Relaxed surfaces of BaGe2O5 (Cmce)

Miller indices refer to the conventional cell with roughly a = 5.6 Å, b = 10.0 Å, c = 14.6 Å. A slab's termination, or an adsorbate's site, needn't be the most stable one. Unless it was free, the lattice is the bulk crystal's, which may come from another functional.

A (001) slab (4 Ba, 8 Ge and 20 O atoms), relaxed in r2SCAN+rVV10:
32
Lattice="5.5326 0 0 2.7663 4.921 0 0 0 27.747" pbc="T T F"
Ba 5.533 1.634 8.029
O 4.124 4.074 8.079
O 6.942 4.074 8.079
O 2.766 1.663 8.172
Ge 5.533 4.909 8.779
Ge 2.766 3.264 9.284
O 2.766 4.889 10.155
O 4.152 2.522 10.292
O 6.913 2.522 10.292
O 5.533 4.9 10.511
Ge 5.533 3.241 11.288
Ge 2.766 4.884 11.882
O 5.533 1.66 12.446
O 4.182 4.029 12.56
O 6.884 4.029 12.56
Ba 2.766 1.612 12.727
Ba 5.533 3.309 15.02
O 1.415 0.892 15.187
O 4.117 0.892 15.187
O 2.766 3.261 15.301
Ge 5.533 0.037 15.865
Ge 2.766 1.68 16.459
O 2.766 0.021 17.236
O 1.386 2.399 17.455
O 4.146 2.399 17.455
O 5.533 0.032 17.592
Ge 5.533 1.657 18.463
Ge 2.766 0.012 18.968
O 5.533 3.258 19.575
O 1.357 0.847 19.668
O 4.175 0.847 19.668
Ba 2.766 3.287 19.718
